Relaxed crystal structures

ErFe6Sn4Ge2 (P6/mmm), relaxed in r2SCAN:
{"group": "P6/mmm", "cell": {"a": 5.294, "c": 8.753}, "sites": [["Er", "1a", 0, 0, 0], ["Fe", "6i", 0.5, 0, 0.2301], ["Sn", "2d", "1/3", "2/3", 0.5], ["Sn", "2e", 0, 0, 0.336], ["Ge", "2c", "1/3", "2/3", 0]]}

Fe5Sn (P-3m1), relaxed in PBEsol:
{"group": "P-3m1", "cell": {"a": 4.087, "c": 5.156}, "sites": [["Fe", "1a", 0, 0, 0], ["Fe", "2d", "1/3", "2/3", 0.1665], ["Fe", "2d", "1/3", "2/3", 0.7069], ["Sn", "1b", 0, 0, 0.5]]}

LuFe6Sn6 (P6/mmm), relaxed in r2SCAN:
{"group": "P6/mmm", "cell": {"a": 5.395, "c": 8.932}, "sites": [["Lu", "1a", 0, 0, 0], ["Fe", "6i", 0.5, 0, 0.2468], ["Sn", "2c", "1/3", "2/3", 0], ["Sn", "2d", "1/3", "2/3", 0.5], ["Sn", "2e", 0, 0, 0.3347]]}
